Relaxed structures from a DFT study of H at the Σ5 (210)[001] symmetric tilt grain boundary in fcc Cu

They can include metastable forms and reference structures, such as a clean host or a free molecule. Learned potentials proposed many of the starting structures, and made any amorphous part.

A slab (Cu180H), relaxed in r2SCAN with the first 30 atoms held:
181
Lattice="10.727 0 0 3.5757 7.9954 0 0 0 36.25" pbc="T T F"
Cu 2.678 0.809 16.051
Cu 6.254 0.809 16.051
Cu 9.829 0.809 16.051
Cu 4.466 4.806 16.051
Cu 8.042 4.806 16.051
Cu 11.617 4.806 16.051
Cu 4.466 2.399 16.594
Cu 8.042 2.399 16.594
Cu 11.617 2.399 16.594
Cu 6.254 6.396 16.594
Cu 9.829 6.396 16.594
Cu 13.405 6.396 16.594
Cu 2.678 3.949 17.728
Cu 6.254 3.949 17.728
Cu 9.829 3.949 17.728
Cu 4.466 7.947 17.728
Cu 8.042 7.947 17.728
Cu 11.617 7.947 17.728
Cu 4.466 2.401 18.861
Cu 8.042 2.401 18.861
Cu 11.617 2.401 18.861
Cu 6.254 6.399 18.861
Cu 9.829 6.399 18.861
Cu 13.405 6.399 18.861
Cu 2.678 0.811 19.405
Cu 6.254 0.811 19.405
Cu 9.829 0.811 19.405
Cu 4.466 4.809 19.405
Cu 8.042 4.809 19.405
Cu 11.617 4.809 19.405
H 9.824 4.12 5.697
Cu 0.914 1.6 6.476
Cu 4.462 1.617 6.491
Cu 8.012 1.601 6.473
Cu 2.683 5.624 6.502
Cu 6.242 5.625 6.503
Cu 9.827 5.562 6.463
Cu 9.826 3.2 7.052
Cu 2.683 3.199 7.177
Cu 6.242 3.199 7.178
Cu 4.461 7.204 7.172
Cu 8.052 7.199 7.172
Cu 11.601 7.199 7.172
Cu 2.679 0.785 7.918
Cu 6.249 0.784 7.915
Cu 9.824 0.804 7.901
Cu 4.462 4.785 7.925
Cu 8.021 4.791 7.938
Cu 11.633 4.792 7.938
Cu 4.463 2.414 8.775
Cu 8.053 2.418 8.753
Cu 11.599 2.421 8.754
Cu 6.252 6.421 8.774
Cu 9.827 6.415 8.758
Cu 13.401 6.428 8.772
Cu 9.826 4.005 9.535
Cu 0.886 0.015 9.564
Cu 4.464 0.018 9.568
Cu 8.04 0.017 9.567
Cu 2.675 4.009 9.565
Cu 6.253 4.009 9.566
Cu 6.259 1.602 10.349
Cu 9.829 1.605 10.348
Cu 2.669 1.604 10.352
Cu 4.464 5.601 10.355
Cu 8.046 5.602 10.354
Cu 11.61 5.601 10.353
Cu 4.465 3.203 11.159
Cu 8.044 3.202 11.157
Cu 11.613 3.202 11.158
Cu 6.255 7.201 11.161
Cu 9.829 7.203 11.16
Cu 13.402 7.201 11.159
Cu 9.829 4.804 11.946
Cu 0.887 0.809 11.952
Cu 4.465 0.811 11.957
Cu 8.043 0.812 11.954
Cu 2.674 4.808 11.952
Cu 6.255 4.807 11.953
Cu 2.677 2.416 12.756
Cu 6.253 2.415 12.755
Cu 9.828 2.415 12.755
Cu 4.465 6.413 12.757
Cu 8.042 6.413 12.759
Cu 11.615 6.414 12.758
Cu 2.676 0.018 13.563
Cu 6.254 0.018 13.565
Cu 9.829 0.015 13.567
Cu 4.465 4.014 13.563
Cu 8.042 4.014 13.566
Cu 11.616 4.013 13.566
Cu 0.889 1.601 14.326
Cu 4.465 1.601 14.329
Cu 8.041 1.602 14.327
Cu 2.677 5.598 14.327
Cu 6.253 5.599 14.327
Cu 9.829 5.599 14.324
Cu 2.678 3.24 15.163
Cu 6.254 3.239 15.159
Cu 9.83 3.241 15.161
Cu 4.466 7.238 15.164
Cu 8.041 7.239 15.161
Cu 11.617 7.239 15.164
Cu 2.678 3.24 20.294
Cu 6.254 3.24 20.294
Cu 9.829 3.24 20.294
Cu 4.466 7.238 20.295
Cu 8.041 7.238 20.295
Cu 11.617 7.237 20.295
Cu 0.89 1.602 21.133
Cu 4.466 1.602 21.133
Cu 8.041 1.602 21.132
Cu 2.678 5.6 21.133
Cu 6.253 5.6 21.133
Cu 9.829 5.599 21.133
Cu 2.677 0.018 21.886
Cu 6.252 0.018 21.885
Cu 9.828 0.018 21.886
Cu 4.465 4.016 21.887
Cu 8.04 4.016 21.885
Cu 11.616 4.016 21.885
Cu 2.676 2.418 22.703
Cu 6.252 2.418 22.703
Cu 9.827 2.418 22.703
Cu 4.464 6.415 22.704
Cu 8.039 6.415 22.703
Cu 11.615 6.415 22.704
Cu 0.888 0.811 23.507
Cu 4.464 0.81 23.507
Cu 8.039 0.811 23.507
Cu 2.675 4.808 23.508
Cu 6.252 4.808 23.508
Cu 9.827 4.808 23.508
Cu 4.464 3.211 24.293
Cu 8.039 3.211 24.292
Cu 11.615 3.211 24.291
Cu 6.252 7.209 24.292
Cu 9.827 7.209 24.292
Cu 13.402 7.209 24.292
Cu 2.675 1.607 25.103
Cu 6.251 1.608 25.104
Cu 9.826 1.607 25.103
Cu 4.463 5.605 25.104
Cu 8.039 5.605 25.103
Cu 11.614 5.605 25.104
Cu 0.887 0.005 25.904
Cu 4.463 0.005 25.905
Cu 8.038 0.005 25.905
Cu 2.674 4.002 25.905
Cu 6.25 4.002 25.905
Cu 9.826 4.002 25.906
Cu 4.461 2.417 26.695
Cu 8.037 2.417 26.694
Cu 11.613 2.417 26.694
Cu 6.25 6.415 26.694
Cu 9.825 6.415 26.695
Cu 13.4 6.415 26.695
Cu 2.673 0.822 27.49
Cu 6.249 0.822 27.491
Cu 9.825 0.822 27.49
Cu 4.461 4.82 27.49
Cu 8.037 4.819 27.49
Cu 11.612 4.819 27.49
Cu 2.672 3.187 28.345
Cu 6.249 3.187 28.345
Cu 9.824 3.187 28.345
Cu 4.46 7.185 28.344
Cu 8.036 7.185 28.345
Cu 11.612 7.185 28.345
Cu 0.885 1.606 29.09
Cu 4.46 1.606 29.09
Cu 8.036 1.606 29.09
Cu 2.672 5.603 29.09
Cu 6.249 5.603 29.09
Cu 9.824 5.603 29.09
Cu 2.672 0.025 29.768
Cu 6.249 0.024 29.769
Cu 9.824 0.025 29.768
Cu 4.461 4.022 29.768
Cu 8.036 4.022 29.768
Cu 11.611 4.022 29.769
